Relaxed point defects in Nb2O5 (C2/c)

Each is one defect in a periodic cell, named by the atoms that it adds and removes. Nearby atoms may have rearranged, and its site needn't be the most stable one. Unless it was free, the lattice is the bulk crystal's, which may come from another functional.

One interstitial C atom (CNb20O50, charge +1, atomic moments summing to 0.9 μB), loosely relaxed in r2SCAN:
71
Lattice="6.3972 -7.3395 0.0292 -7.8236 -2.4465 5.3641 -4.9709 -7.3395 -5.4226" pbc="T T T"
C -6.045 -7.841 -4.568
Nb -0.889 -13.431 -4.148
Nb -3.59 -11 -4.051
O -4.996 -7.362 -3.984
Nb -3.399 -6.088 -4.015
O -1.723 -10.154 -3.392
O -1.863 -14.994 -3.321
O 2.117 -11.996 -2.858
O -4.226 -9.565 -2.823
O -0.673 -12.552 -2.522
O -7.116 -10.038 -2.539
O -0.69 -7.592 -2.484
O -3.219 -11.905 -2.033
O 3.167 -9.387 -1.995
O -3.194 -6.961 -1.969
Nb 2.064 -6.035 -1.462
Nb -4.227 -13.424 -1.361
Nb -1.397 -11 -1.392
O 0.374 -10.239 -1.35
Nb -7.823 -8.501 -1.352
O -6.023 -7.789 -1.378
O 0.303 -5.254 -1.36
O -6.031 -12.703 -1.339
Nb 2.163 -10.926 -1.35
Nb -4.241 -8.506 -1.321
Nb -1.433 -6.038 -1.318
O 3.775 -6.905 -0.834
O -2.473 -14.318 -0.654
O -8.828 -11.921 -0.72
O -2.404 -9.432 -0.701
O -2.396 -4.424 -0.69
O -4.982 -14.996 -0.188
O -4.953 -10.073 -0.215
O 1.37 -7.57 -0.205
O -4.908 -5.115 -0.17
O 1.414 -2.662 -0.146
O -7.714 -14.524 0.145
O -1.416 -11.938 0.196
O -7.773 -9.517 0.155
O -1.398 -6.998 0.235
O -1.221 -1.741 0.509
O -10.244 -10.123 0.635
O -3.866 -2.725 0.64
O -3.943 -12.601 0.704
O -3.939 -7.69 0.667
O 2.386 -5.252 0.673
O -6.762 -11.819 1.301
Nb -5.016 -11.067 1.311
Nb -8.545 -11.032 1.35
O -0.338 -9.334 1.349
Nb -2.09 -8.572 1.299
Nb 1.428 -8.534 1.334
O -6.754 -6.866 1.314
Nb -4.985 -6.152 1.333
O -0.399 -4.36 1.305
Nb -8.52 -6.056 1.353
Nb -2.217 -3.723 1.38
O -3.167 -10.119 1.97
O -9.526 -7.687 1.973
O -3.127 -5.25 2.042
O -5.766 -9.488 2.388
O 0.637 -7.058 2.529
O -5.651 -4.614 2.496
O -2.151 -7.621 2.862
O -8.543 -5.141 2.929
O -4.669 -6.958 3.354
O -4.644 -2.083 3.384
Nb -2.843 -10.745 3.875
O -1.025 -10.188 3.97
Nb -5.637 -3.608 4.026
Nb -2.82 -6.097 4.064

One interstitial S atom (Nb20O50S, charge -2), loosely relaxed in r2SCAN:
71
Lattice="6.3972 -7.3395 0.0292 -7.8236 -2.4465 5.3641 -4.9709 -7.3395 -5.4226" pbc="T T T"
O -5.356 -6.859 -4.151
Nb -0.743 -13.484 -4.148
Nb -3.56 -11.046 -4.14
Nb -3.583 -6.108 -4.073
O -1.698 -10.161 -3.464
O -1.783 -14.981 -3.378
O -4.065 -9.548 -2.957
O 2.121 -11.967 -2.843
O -0.725 -12.469 -2.615
O -7.249 -10.151 -2.511
O -0.727 -7.594 -2.515
O -3.223 -11.885 -2.064
O 3.169 -9.438 -1.979
O -3.293 -6.971 -2.021
O -5.94 -8.193 -1.899
Nb 2.017 -5.94 -1.482
Nb -4.256 -13.4 -1.381
Nb -1.453 -10.963 -1.385
Nb -4.195 -8.596 -1.384
Nb -7.828 -8.502 -1.383
O -6.028 -12.608 -1.33
Nb 2.096 -10.991 -1.273
O 0.331 -10.22 -1.347
Nb -1.508 -6.08 -1.332
O 0.221 -5.4 -1.013
O -8.865 -11.837 -0.746
O -2.397 -9.392 -0.727
O 3.911 -6.95 -0.73
O -2.411 -4.479 -0.701
O -2.698 -14.374 -0.649
S -6.67 -6.655 -0.261
O -5.113 -14.935 -0.211
O -4.933 -10.114 -0.205
O 1.419 -7.562 -0.231
O 1.412 -2.717 -0.245
O -4.824 -5.003 -0.064
O -7.821 -9.529 0.132
O -7.817 -14.349 0.153
O -1.596 -11.816 0.208
O -1.537 -7.066 0.216
O -1.419 -2.127 0.215
O -10.364 -10.115 0.633
O 2.442 -5.241 0.61
O -3.962 -12.642 0.743
O -3.984 -7.745 0.695
O -3.924 -2.704 0.679
O -6.776 -11.774 1.316
Nb -4.964 -11.103 1.347
Nb -8.557 -11.036 1.309
O -0.35 -9.295 1.341
Nb 1.414 -8.512 1.308
Nb -8.465 -6.217 1.325
Nb -2.193 -3.718 1.348
Nb -2.152 -8.591 1.387
O -0.383 -4.376 1.41
Nb -5.036 -6.242 1.455
O -3.194 -10.128 1.995
O -9.555 -7.712 1.981
O -3.145 -5.293 2
O -6.665 -7.098 2.258
O -5.723 -9.585 2.512
O 0.651 -7 2.48
O -5.672 -4.565 2.475
O -8.504 -5.114 2.81
O -2.075 -7.598 2.906
O -4.525 -6.967 3.39
O -4.705 -2.005 3.379
Nb -2.903 -10.985 4.04
O -1.093 -10.233 4.013
Nb -5.7 -3.554 4.003
Nb -2.816 -6.007 4.05

One interstitial S atom (Nb20O50S), loosely relaxed in r2SCAN:
71
Lattice="6.3972 -7.3395 0.0292 -7.8236 -2.4465 5.3641 -4.9709 -7.3395 -5.4226" pbc="T T T"
Nb -0.703 -13.491 -4.051
Nb -3.582 -11.057 -4.096
O -5.347 -6.897 -4.109
Nb -3.57 -6.141 -4.076
O -1.776 -15.013 -3.385
O -1.761 -10.214 -3.382
O 2.026 -11.956 -2.881
O -4.246 -9.544 -2.917
O -0.728 -12.522 -2.503
O -7.107 -10.026 -2.526
O -0.761 -7.625 -2.527
O -3.267 -11.878 -2.031
O 3.152 -9.437 -1.992
O -3.251 -6.987 -2.008
O -5.986 -7.747 -1.627
Nb -7.812 -8.387 -1.466
Nb -4.317 -13.397 -1.425
Nb 2.116 -10.958 -1.367
Nb -4.258 -8.522 -1.392
O 0.361 -5.39 -1.385
O -6.087 -12.639 -1.345
Nb -1.453 -10.994 -1.331
O 0.323 -10.241 -1.325
Nb -1.452 -6.055 -1.346
Nb 2.172 -6.076 -1.29
O -2.55 -14.254 -0.783
O -8.875 -11.893 -0.698
O -2.466 -9.444 -0.699
O 3.966 -6.995 -0.657
O -2.463 -4.517 -0.685
O -4.999 -14.957 -0.226
O -5.027 -10.035 -0.187
O 1.416 -7.622 -0.159
O -4.945 -5.167 -0.234
O 1.407 -2.731 -0.2
O -7.93 -9.638 0.085
O -7.814 -14.386 0.195
O -1.472 -11.976 0.195
O -1.446 -7.066 0.177
O -1.407 -2.139 0.196
O -3.982 -12.605 0.669
O -10.384 -10.162 0.681
O -3.959 -7.702 0.663
O 2.447 -5.261 0.705
O -3.952 -2.798 0.686
S -7.18 -8.246 0.884
Nb -4.982 -11.065 1.327
O -0.387 -9.35 1.337
Nb -2.163 -8.604 1.343
Nb -8.608 -6.204 1.276
Nb -4.79 -6.053 1.342
O -0.382 -4.459 1.329
Nb -2.123 -3.623 1.338
O -6.777 -11.763 1.356
Nb -8.603 -11.139 1.36
Nb 1.385 -8.621 1.363
O -6.645 -6.505 1.515
O -3.165 -10.16 1.986
O -9.731 -7.67 2.049
O -3.104 -5.217 2.03
O 0.632 -7.054 2.475
O -5.57 -4.496 2.495
O -5.624 -9.575 2.582
O -2.148 -7.608 2.877
O -8.598 -5.22 2.856
O -4.641 -6.978 3.387
O -4.665 -2.02 3.386
Nb -2.833 -10.995 4
O -1.074 -10.241 4.018
Nb -5.659 -3.576 4.044
Nb -2.865 -6.081 4.074

One interstitial S atom (Nb20O50S, charge +2), loosely relaxed in r2SCAN:
71
Lattice="6.3972 -7.3395 0.0292 -7.8236 -2.4465 5.3641 -4.9709 -7.3395 -5.4226" pbc="T T T"
Nb -3.494 -10.98 -4.098
O -5.369 -6.976 -4.079
Nb -0.805 -13.57 -4.034
Nb -3.619 -6.304 -3.846
O -1.751 -15.049 -3.363
O -1.727 -10.124 -3.391
O -4.266 -9.497 -2.922
O -0.683 -12.475 -2.578
O 2.126 -12.153 -2.476
O -7.094 -10.046 -2.516
O -0.694 -7.563 -2.508
O -3.199 -11.841 -2.076
O 3.175 -9.424 -2.004
O -3.208 -7.047 -1.987
Nb -4.167 -13.344 -1.481
O -6.069 -12.713 -1.473
Nb -7.813 -8.524 -1.367
O -6.042 -7.775 -1.36
Nb -1.373 -10.941 -1.348
O 0.371 -10.181 -1.306
Nb -4.286 -8.592 -1.33
Nb 2.136 -6.081 -1.329
Nb -1.412 -6.036 -1.322
O 0.37 -5.318 -1.312
Nb 2.161 -10.914 -1.178
O -2.532 -14.321 -0.737
O -8.82 -11.876 -0.726
O -2.462 -9.444 -0.702
O 3.966 -6.955 -0.68
O -2.402 -4.496 -0.622
O -5.061 -15.053 -0.371
O -5.005 -10.096 -0.218
O 1.459 -7.604 -0.168
O 1.415 -2.698 -0.215
O -5.057 -5.109 -0.089
O -7.557 -14.45 0.068
O -1.455 -11.984 0.146
O -7.83 -9.483 0.172
O -1.415 -7.05 0.186
O -1.387 -2.115 0.185
S -6.092 -14.187 0.549
O -3.993 -12.601 0.644
O -10.349 -10.166 0.614
O -3.965 -7.697 0.672
O 2.562 -5.191 0.663
O -3.917 -2.783 0.74
O -6.767 -11.742 1.347
Nb -8.561 -10.994 1.334
O -0.381 -9.355 1.325
Nb -2.171 -8.582 1.327
O -6.846 -6.938 1.286
Nb -8.621 -6.15 1.309
Nb -5.097 -6.208 1.33
Nb -2.017 -3.603 1.307
Nb -4.985 -11.031 1.363
Nb 1.367 -8.625 1.36
O -0.293 -4.431 1.375
O -3.135 -5.214 1.918
O -3.179 -10.143 1.995
O -9.653 -7.679 1.973
O 0.726 -7.016 2.44
O -5.696 -9.477 2.481
O -5.662 -4.649 2.533
O -8.538 -5.163 2.834
O -2.138 -7.623 2.863
O -4.637 -6.972 3.367
O -4.665 -2.058 3.354
Nb -2.917 -5.882 3.704
Nb -2.856 -10.934 3.99
O -1.082 -10.216 3.995
Nb -5.701 -3.576 4.019

One interstitial S atom (Nb20O50S, charge +4), loosely relaxed in r2SCAN:
71
Lattice="6.3972 -7.3395 0.0292 -7.8236 -2.4465 5.3641 -4.9709 -7.3395 -5.4226" pbc="T T T"
Nb -3.47 -10.988 -4.117
O -5.322 -6.932 -4.079
Nb -0.772 -13.581 -4.001
Nb -3.496 -6.52 -3.829
O -1.757 -15.076 -3.375
O -1.707 -10.156 -3.401
O 1.87 -11.917 -3.101
O -4.212 -9.44 -2.966
O -7.101 -10.073 -2.557
O -0.753 -12.551 -2.499
O -0.838 -7.56 -2.534
O -3.237 -11.852 -2.057
O 3.174 -9.455 -2.001
O -3.325 -6.944 -1.945
Nb -4.158 -13.361 -1.413
O -6.056 -12.77 -1.383
O 0.389 -10.256 -1.352
Nb -7.832 -8.561 -1.377
O -6.058 -7.82 -1.375
Nb -1.408 -10.982 -1.325
Nb -4.307 -8.635 -1.325
Nb -1.359 -6.032 -1.332
Nb 2.186 -6.048 -1.318
O 0.39 -5.306 -1.312
Nb 2.168 -10.867 -1.152
O -2.575 -14.385 -0.692
O -8.81 -11.896 -0.735
O -2.469 -9.447 -0.698
O 4.003 -6.929 -0.669
O -2.449 -4.513 -0.717
O -5.044 -10.134 -0.265
O -4.983 -5.233 -0.329
O 1.445 -2.749 -0.265
O 1.454 -7.586 -0.163
O -5.197 -14.876 0.043
O -1.456 -11.999 0.172
O -7.849 -9.531 0.158
O -1.416 -7.031 0.209
O -1.403 -2.119 0.179
O -7.565 -14.284 0.335
O -10.362 -10.209 0.553
O -3.97 -2.81 0.623
O -3.951 -12.559 0.675
O -3.962 -7.729 0.676
O 2.576 -5.201 0.683
S -6.154 -13.831 0.813
Nb -5.076 -6.207 1.216
Nb -8.503 -11.054 1.326
O -0.374 -9.365 1.29
Nb -2.128 -8.541 1.321
O -6.825 -6.933 1.25
Nb -8.613 -6.175 1.342
Nb -2.005 -3.627 1.282
Nb -4.891 -10.943 1.375
Nb 1.353 -8.572 1.369
O -0.29 -4.425 1.377
O -6.731 -11.612 1.542
O -3.123 -5.235 1.92
O -3.149 -10.14 2.009
O -9.693 -7.696 2.01
O -5.655 -4.651 2.381
O -5.641 -9.426 2.484
O 0.673 -7.08 2.525
O -2.127 -7.666 2.926
O -8.533 -5.173 2.853
O -4.634 -6.951 3.344
O -4.655 -2.12 3.324
Nb -2.895 -5.935 3.698
Nb -5.662 -3.675 3.921
Nb -2.796 -10.909 4.005
O -1.026 -10.238 4.008

One interstitial S atom (Nb20O50S, charge +6), loosely relaxed in r2SCAN:
71
Lattice="6.3972 -7.3395 0.0292 -7.8236 -2.4465 5.3641 -4.9709 -7.3395 -5.4226" pbc="T T T"
O -5.605 -7.097 -4.281
Nb -3.476 -10.965 -4.155
Nb -0.794 -13.394 -4.107
Nb -3.883 -7.473 -3.713
O -1.81 -14.967 -3.38
O -1.716 -10.115 -3.436
O 2.194 -11.772 -2.974
O -4.191 -9.242 -3
O -0.851 -7.544 -2.642
O -0.702 -12.485 -2.518
O -7.074 -10.01 -2.542
O -3.241 -11.758 -2.094
O 3.167 -9.432 -1.999
O -3.37 -6.929 -1.991
Nb -4.123 -13.29 -1.497
Nb -1.331 -10.844 -1.503
O 0.439 -10.202 -1.372
Nb -7.831 -8.466 -1.44
O -5.994 -7.852 -1.37
O 0.294 -5.336 -1.376
O -5.958 -12.782 -1.273
Nb -1.451 -6.148 -1.318
Nb 2.106 -5.946 -1.332
Nb 2.2 -10.888 -0.99
Nb -4.367 -8.793 -0.983
O -8.808 -11.857 -0.806
O 3.867 -6.968 -0.757
O -2.504 -14.242 -0.673
O -2.403 -9.384 -0.745
O -2.45 -4.55 -0.695
O 1.387 -7.594 -0.255
O -4.966 -5.224 -0.306
O 1.422 -2.707 -0.279
O -4.924 -10.382 -0.211
O -1.499 -11.836 0.121
O -7.806 -9.458 0.119
O -1.425 -2.207 0.146
O -7.839 -14.377 0.165
O -1.421 -7.075 0.221
O -5.009 -15.135 0.291
O -10.295 -10.25 0.487
O 2.391 -5.238 0.632
O -3.96 -7.792 0.663
O -3.945 -2.771 0.7
O -4.191 -12.923 0.829
Nb -8.431 -10.999 1.186
Nb -8.218 -5.96 1.235
Nb 1.416 -8.441 1.344
O -6.631 -6.916 1.326
Nb -4.834 -6.087 1.332
S -4.596 -14.291 1.382
O -6.734 -11.841 1.358
O -0.296 -9.367 1.383
Nb -2.051 -8.662 1.379
Nb -2.004 -3.678 1.368
O -0.265 -4.393 1.452
Nb -5.084 -10.911 1.668
O -9.7 -7.442 1.948
O -3.179 -10.169 1.997
O -3.099 -5.255 1.967
O -5.696 -4.588 2.314
O -5.852 -9.401 2.395
O 0.622 -6.99 2.465
O -8.482 -5.083 2.803
O -2.129 -7.639 2.879
O -4.654 -6.951 3.34
O -4.635 -2.039 3.342
Nb -5.618 -3.606 3.872
Nb -2.775 -6.077 4.024
Nb -2.79 -10.897 4.062
O -1.004 -10.216 4.067

One interstitial S atom (Nb20O50S, charge -1, atomic moments summing to 0.9 μB), loosely relaxed in r2SCAN:
71
Lattice="6.3972 -7.3395 0.0292 -7.8236 -2.4465 5.3641 -4.9709 -7.3395 -5.4226" pbc="T T T"
Nb -0.739 -13.532 -4.212
Nb -3.581 -11.078 -4.095
O -5.363 -6.894 -4.056
Nb -3.604 -6.115 -4.031
O -1.767 -14.974 -3.351
O -1.76 -10.114 -3.407
O -4.169 -9.557 -2.9
O 2.099 -11.963 -2.793
O -0.71 -12.368 -2.749
O -7.192 -10.125 -2.495
O -0.729 -7.592 -2.485
O -3.238 -11.898 -2.039
O 3.124 -9.37 -1.975
O -3.262 -6.998 -1.981
O -5.912 -8.165 -1.692
Nb -1.363 -11.085 -1.449
Nb -7.897 -8.545 -1.368
Nb 2.097 -6.036 -1.373
Nb -4.277 -13.414 -1.337
O -6.064 -12.627 -1.343
Nb 2.128 -10.91 -1.284
O 0.341 -10.202 -1.348
Nb -3.979 -8.685 -1.319
Nb -1.468 -6.063 -1.307
O 0.305 -5.356 -1.228
S -6.264 -6.73 -0.935
O -8.863 -11.807 -0.707
O -2.36 -9.518 -0.65
O 3.874 -6.974 -0.706
O -2.438 -4.492 -0.684
O -2.688 -14.371 -0.576
O -5.136 -14.906 -0.151
O -4.969 -10.074 -0.192
O 1.387 -7.595 -0.188
O 1.401 -2.703 -0.184
O -4.899 -4.915 0.009
O -7.856 -14.391 0.085
O -1.305 -12.181 0.058
O -7.809 -9.43 0.206
O -1.476 -7.08 0.216
O -1.411 -2.144 0.219
O -3.961 -12.54 0.702
O -10.358 -10.103 0.662
O -3.954 -7.728 0.692
O 2.403 -5.251 0.664
O -3.895 -2.693 0.709
O -6.795 -11.759 1.321
Nb -8.588 -11.02 1.339
Nb -8.588 -6.203 1.33
Nb -5.014 -11.047 1.357
O -0.351 -9.337 1.387
Nb -2.127 -8.598 1.432
Nb 1.402 -8.535 1.367
Nb -5.031 -6.211 1.356
O -0.391 -4.424 1.366
Nb -2.192 -3.704 1.365
O -6.843 -6.847 1.759
O -3.207 -10.105 2.019
O -9.608 -7.704 2.038
O -3.18 -5.28 2.005
O -5.757 -9.481 2.471
O 0.65 -7.034 2.526
O -5.685 -4.586 2.532
O -8.62 -5.103 2.83
O -2.107 -7.588 2.928
O -4.652 -6.967 3.355
O -4.697 -2.026 3.407
Nb -2.86 -10.996 4.045
O -1.101 -10.19 4.044
Nb -2.863 -5.985 4.026
Nb -5.726 -3.593 4.048

One interstitial S atom (Nb20O50S, charge +1, atomic moments summing to 0.7 μB), loosely relaxed in r2SCAN:
71
Lattice="6.3972 -7.3395 0.0292 -7.8236 -2.4465 5.3641 -4.9709 -7.3395 -5.4226" pbc="T T T"
Nb -3.616 -11.07 -4.077
O -5.329 -6.873 -4.111
Nb -3.551 -6.147 -4.085
Nb -0.693 -13.447 -4.033
Nb -0.799 -8.756 -3.991
O -1.768 -14.999 -3.399
O -1.774 -10.247 -3.364
O 2.143 -11.944 -2.893
O -4.254 -9.546 -2.904
O -7.107 -10.033 -2.552
O -0.709 -12.52 -2.469
O -0.759 -7.652 -2.537
O -3.257 -11.878 -2.011
O 3.172 -9.416 -1.972
O -3.239 -6.971 -2.036
O -5.997 -7.76 -1.606
Nb -7.85 -8.381 -1.526
Nb -4.308 -13.402 -1.418
O -6.079 -12.642 -1.356
Nb 2.133 -10.947 -1.362
O 0.333 -10.238 -1.36
Nb -4.257 -8.507 -1.396
Nb -1.45 -6.075 -1.35
O 0.35 -5.366 -1.385
Nb -1.447 -10.974 -1.317
Nb 2.147 -6.033 -1.276
O -2.515 -14.263 -0.755
O -8.899 -11.917 -0.704
O -2.473 -9.431 -0.694
O -2.461 -4.531 -0.713
O 3.961 -6.948 -0.631
O -4.981 -14.947 -0.225
O -5.025 -10.013 -0.166
O 1.414 -7.612 -0.167
O -4.975 -5.152 -0.234
O 1.393 -2.722 -0.169
O -7.88 -9.75 0.01
O -7.81 -14.361 0.207
O -1.433 -11.936 0.226
O -1.449 -7.061 0.178
O -1.416 -2.142 0.199
O -3.973 -12.573 0.683
O -10.335 -10.153 0.672
O -3.983 -7.681 0.668
O 2.445 -5.256 0.719
O -3.959 -2.8 0.669
S -7.156 -8.494 0.79
O -0.397 -9.342 1.326
Nb -2.175 -8.598 1.347
Nb 1.374 -8.617 1.347
Nb -8.635 -6.064 1.337
Nb -4.864 -6.054 1.336
O -0.401 -4.482 1.333
Nb -2.147 -3.649 1.335
O -6.771 -11.759 1.362
Nb -4.987 -11.035 1.356
O -6.719 -6.663 1.45
O -3.163 -10.146 2.01
O -9.569 -7.687 1.956
O -3.153 -5.222 2.02
O 0.651 -7.056 2.481
O -5.66 -4.541 2.493
O -5.619 -9.549 2.596
O -2.148 -7.605 2.881
O -8.573 -5.156 2.886
O -4.654 -6.967 3.39
O -4.671 -2.047 3.365
Nb -5.675 -3.6 4.04
Nb -2.861 -10.912 4.068
O -1.072 -10.225 4.056
Nb -2.861 -6.081 4.061

One interstitial S atom (Nb20O50S, charge +3, atomic moments summing to 0.8 μB), loosely relaxed in r2SCAN:
71
Lattice="6.3972 -7.3395 0.0292 -7.8236 -2.4465 5.3641 -4.9709 -7.3395 -5.4226" pbc="T T T"
Nb -3.493 -10.985 -4.106
O -5.334 -6.878 -4.074
Nb -0.811 -13.576 -4.023
Nb -3.531 -6.406 -3.766
O -1.75 -15.062 -3.357
O -1.723 -10.129 -3.392
O -4.256 -9.479 -2.938
O -0.697 -12.483 -2.568
O 2.186 -12.107 -2.606
O -7.106 -10.072 -2.517
O -0.711 -7.573 -2.497
O -3.216 -11.846 -2.077
O 3.187 -9.406 -1.987
O -3.212 -7.055 -1.96
Nb -4.152 -13.358 -1.465
O -6.069 -12.754 -1.42
Nb -7.827 -8.555 -1.362
O -6.052 -7.804 -1.365
Nb -1.376 -10.951 -1.344
O 0.378 -10.205 -1.317
Nb -4.309 -8.647 -1.307
Nb 2.166 -6.073 -1.325
Nb -1.362 -6.024 -1.309
O 0.398 -5.3 -1.301
Nb 2.174 -10.917 -1.224
O -2.57 -14.36 -0.715
O -8.819 -11.868 -0.733
O -2.464 -9.45 -0.699
O 3.985 -6.939 -0.676
O -2.395 -4.497 -0.651
O -5.191 -14.953 -0.17
O -5.018 -10.135 -0.233
O 1.466 -7.598 -0.168
O -5.032 -5.15 -0.18
O 1.429 -2.705 -0.228
O -7.653 -14.386 0.067
O -1.476 -11.999 0.147
O -7.837 -9.506 0.18
O -1.397 -7.043 0.202
O -1.368 -2.08 0.199
S -6.243 -14.019 0.553
O -10.358 -10.165 0.624
O -4.013 -12.61 0.672
O -3.966 -7.713 0.664
O 2.553 -5.202 0.676
O -3.92 -2.793 0.7
Nb -8.523 -11.023 1.349
O -0.379 -9.366 1.313
Nb -2.151 -8.563 1.322
Nb 1.368 -8.632 1.348
O -6.852 -6.937 1.263
Nb -8.627 -6.154 1.322
Nb -5.104 -6.217 1.269
Nb -2.013 -3.572 1.275
O -6.744 -11.714 1.414
Nb -4.944 -11.013 1.39
O -0.3 -4.42 1.371
O -3.136 -5.21 1.874
O -3.165 -10.139 1.999
O -9.62 -7.719 1.983
O -5.684 -9.457 2.478
O 0.703 -7.059 2.478
O -5.664 -4.652 2.474
O -8.537 -5.166 2.847
O -2.141 -7.618 2.87
O -4.638 -6.957 3.337
O -4.669 -2.079 3.35
Nb -2.944 -5.862 3.641
Nb -2.827 -10.913 3.99
O -1.056 -10.204 3.998
Nb -5.689 -3.621 3.977

One interstitial S atom (Nb20O50S, charge +5, atomic moments summing to 0.9 μB), loosely relaxed in r2SCAN:
71
Lattice="6.3972 -7.3395 0.0292 -7.8236 -2.4465 5.3641 -4.9709 -7.3395 -5.4226" pbc="T T T"
Nb -3.465 -10.989 -4.125
O -5.317 -6.883 -4.077
Nb -0.79 -13.592 -3.99
Nb -3.476 -6.521 -3.842
O -1.708 -10.152 -3.406
O -1.756 -15.078 -3.344
O 1.885 -11.82 -3.129
O -4.216 -9.439 -2.981
O -0.752 -12.541 -2.501
O -7.101 -10.085 -2.54
O -0.771 -7.594 -2.549
O -3.236 -11.84 -2.058
O 3.177 -9.43 -1.984
O -3.304 -6.952 -1.973
Nb -4.154 -13.341 -1.398
O 0.388 -10.237 -1.352
Nb -7.833 -8.576 -1.355
O -6.063 -7.833 -1.368
Nb -1.368 -6.021 -1.351
O -6.069 -12.794 -1.274
Nb -1.405 -10.975 -1.326
Nb -4.305 -8.642 -1.337
Nb 2.181 -6.063 -1.321
O 0.394 -5.32 -1.322
Nb 2.175 -10.812 -1.099
O -2.595 -14.393 -0.683
O -8.817 -11.908 -0.749
O -2.466 -9.438 -0.708
O 4.013 -6.919 -0.674
O -2.439 -4.503 -0.715
O -4.986 -5.222 -0.361
O -5.023 -10.138 -0.263
O 1.438 -2.758 -0.275
O 1.47 -7.578 -0.137
O -5.245 -14.822 0.052
O -1.498 -11.992 0.178
O -7.812 -9.572 0.173
O -1.413 -7.026 0.188
O -1.39 -2.095 0.198
O -7.588 -14.204 0.367
O -10.33 -10.232 0.573
O -4.013 -12.591 0.696
O -3.967 -7.723 0.665
O 2.581 -5.207 0.673
O -3.969 -2.797 0.657
S -6.199 -13.827 0.813
O -6.841 -6.928 1.237
Nb -5.093 -6.201 1.179
Nb -8.467 -11.088 1.326
O -0.381 -9.362 1.293
Nb -2.125 -8.518 1.305
Nb -8.623 -6.165 1.344
Nb -1.977 -3.603 1.279
O -6.675 -11.874 1.395
Nb -4.868 -10.919 1.39
Nb 1.332 -8.548 1.408
O -0.283 -4.433 1.389
O -3.11 -5.231 1.897
O -3.144 -10.137 2.003
O -9.693 -7.71 2.001
O -5.643 -4.657 2.368
O -5.736 -9.506 2.491
O 0.646 -7.065 2.54
O -2.123 -7.659 2.92
O -8.539 -5.168 2.86
O -4.629 -6.975 3.324
O -4.659 -2.118 3.339
Nb -2.914 -5.925 3.652
Nb -5.655 -3.693 3.917
Nb -2.782 -10.898 4.012
O -1.012 -10.227 4.024

One interstitial Fe atom (FeNb20O50, charge +2), loosely relaxed in r2SCAN:
71
Lattice="6.3972 -7.3395 0.0292 -7.8236 -2.4465 5.3641 -4.9709 -7.3395 -5.4226" pbc="T T T"
Nb -3.543 -11.025 -4.089
Nb -0.744 -13.51 -4.021
O -5.33 -6.878 -4.043
Nb -3.537 -6.235 -4.03
O -1.745 -15.045 -3.386
O -1.745 -10.141 -3.388
O 2.086 -11.824 -3.016
O -4.261 -9.501 -2.916
O -0.722 -12.51 -2.494
O -7.106 -10.086 -2.545
O -0.713 -7.611 -2.519
O -3.231 -11.868 -2.055
O 3.14 -9.415 -1.959
O -3.254 -6.95 -2.038
Nb -4.127 -13.454 -1.45
Nb -7.802 -8.576 -1.396
Nb -4.249 -8.523 -1.377
O -6.044 -7.813 -1.363
Nb -1.426 -10.959 -1.342
Nb 2.157 -10.963 -1.326
O 0.366 -10.26 -1.303
Nb -1.408 -6.073 -1.35
Nb 2.146 -6.066 -1.322
O 0.366 -5.334 -1.321
O -6.009 -12.733 -1.245
O -8.852 -11.875 -0.755
O -2.471 -14.341 -0.713
O -2.458 -9.413 -0.717
O 3.975 -6.944 -0.665
O -2.458 -4.536 -0.715
O -4.969 -5.213 -0.264
O -5.036 -14.96 -0.209
O -4.975 -10.082 -0.223
O 1.452 -7.617 -0.181
O 1.426 -2.723 -0.207
O -1.56 -11.963 0.185
O -7.818 -9.529 0.16
O -1.434 -7.06 0.18
O -1.423 -2.168 0.197
O -7.697 -14.315 0.258
Fe -5.955 -13.445 0.601
O -10.355 -10.167 0.631
O -4.108 -12.683 0.72
O -3.949 -7.714 0.677
O 2.502 -5.223 0.693
O -3.949 -2.835 0.655
O -6.78 -11.858 1.328
Nb -8.565 -11.045 1.316
O -0.365 -9.345 1.324
Nb -2.138 -8.593 1.348
Nb 1.423 -8.64 1.329
O -6.76 -6.886 1.327
Nb -8.536 -6.18 1.339
Nb -4.965 -6.161 1.296
Nb -2.123 -3.725 1.327
Nb -4.961 -10.965 1.356
O -0.349 -4.453 1.37
O -3.179 -10.148 1.994
O -9.586 -7.712 1.966
O -3.16 -5.264 1.991
O -5.696 -4.622 2.441
O -5.737 -9.5 2.492
O 0.685 -7.066 2.45
O -2.119 -7.61 2.885
O -8.561 -5.17 2.851
O -4.64 -6.982 3.382
O -4.669 -2.088 3.353
O -1.072 -10.245 4.035
Nb -2.881 -6.069 4.013
Nb -5.691 -3.639 3.971
Nb -2.855 -10.964 4.058
